Computed properties of NaScOsH6 (F-43m)

NaScOsH6 was built from NaLaOsH6 (F-43m; itself a constructed crystal) by replacing La by Sc.

How was it computed?
The geometry is from r2SCAN (our DFT code, 500 eV cutoff) under symmetry constraints. Values from the hybrid HSE06 (our DFT code) and PBEsol (Quantum ESPRESSO) follow a separate relaxation.

Computing times, on virtual CPUs of a shared AMD EPYC server
Method | k-points | One run
r2SCAN (our DFT code) | 6×6×6 | 15 s on 1 CPU
PBEsol (Quantum ESPRESSO) | 6×6×6 | not given
r2SCAN+rVV10+SOC (our DFT code) | 6×6×6 | 1.8 min on 1 CPU
DD-RSH-CAM (VASP) | 4×4×4 | not given
HSE06 (our DFT code) | 3×3×3 | 18 s on 1 CPU
RPA@r2SCAN (VASP) | n/a | not given
One run is the wall time to compute the 9-atom cell from scratch, at fixed geometry with those k-points, plus any analysis of its bands, orbitals and charges, which differs between methods. One run of DD-RSH-CAM (VASP) leaves out the run for its permittivity. Semilocal runs correct the energies, forces and stresses of HSE06 (our DFT code) for a coarse k-mesh, and a single run's time leaves them out. The RPA's time for a cell covers about twenty starts of its program, on the primitive cell and several k-meshes, which count as one run.

Spin-orbit coupling is left out of the properties listed below, though the crystal holds Os. The HSE06 k-mesh is coarse, which can put its gap about 0.05 eV off.

Where are the atoms?
The crystal is cubic (F-43m). Its primitive cell in JSON:
{"lattice_angstrom": [[0.0, 3.3839, 3.3839], [3.3839, 0.0, 3.3839], [3.3839, 3.3839, 0.0]], "species": ["H", "H", "H", "H", "H", "H", "Na", "Sc", "Os"], "fractional": [[0.0012, 0.4988, 0.4988], [0.0012, 0.0012, 0.4988], [0.4988, 0.0012, 0.0012], [0.4988, 0.4988, 0.0012], [0.4988, 0.0012, 0.4988], [0.0012, 0.4988, 0.0012], [0.0, 0.0, 0.0], [0.5, 0.5, 0.5], [0.75, 0.75, 0.75]]}

What is known of its stability?
At 0 K, r2SCAN finds no imaginary vibration at the zone centre. The RPA's numerical error is about 5 meV per atom in a crystal with a clear gap and 15 in one without, or at times three times that, so it doesn't resolve smaller differences. In RPA@r2SCAN (VASP), at the r2SCAN geometry, this crystal's formation energy from the elements is −0.411 eV/atom.

What does the calculation predict?
Property | r2SCAN | HSE06 | PBEsol
Band gap (eV) | 3.14 | 4.02 | 2.74
Formation energy (eV/atom) | −0.502 | −0.511 | −0.474
Volume per atom (Å³) | 8.61 | 8.56 | 8.44
Mean static permittivity | 16.3 | n/a | 16.1
Bulk modulus (GPa) | n/a | 82 | 80

In r2SCAN the gap is indirect; the valence edge is mainly Os d; the conduction edge is mainly Sc d and Os d.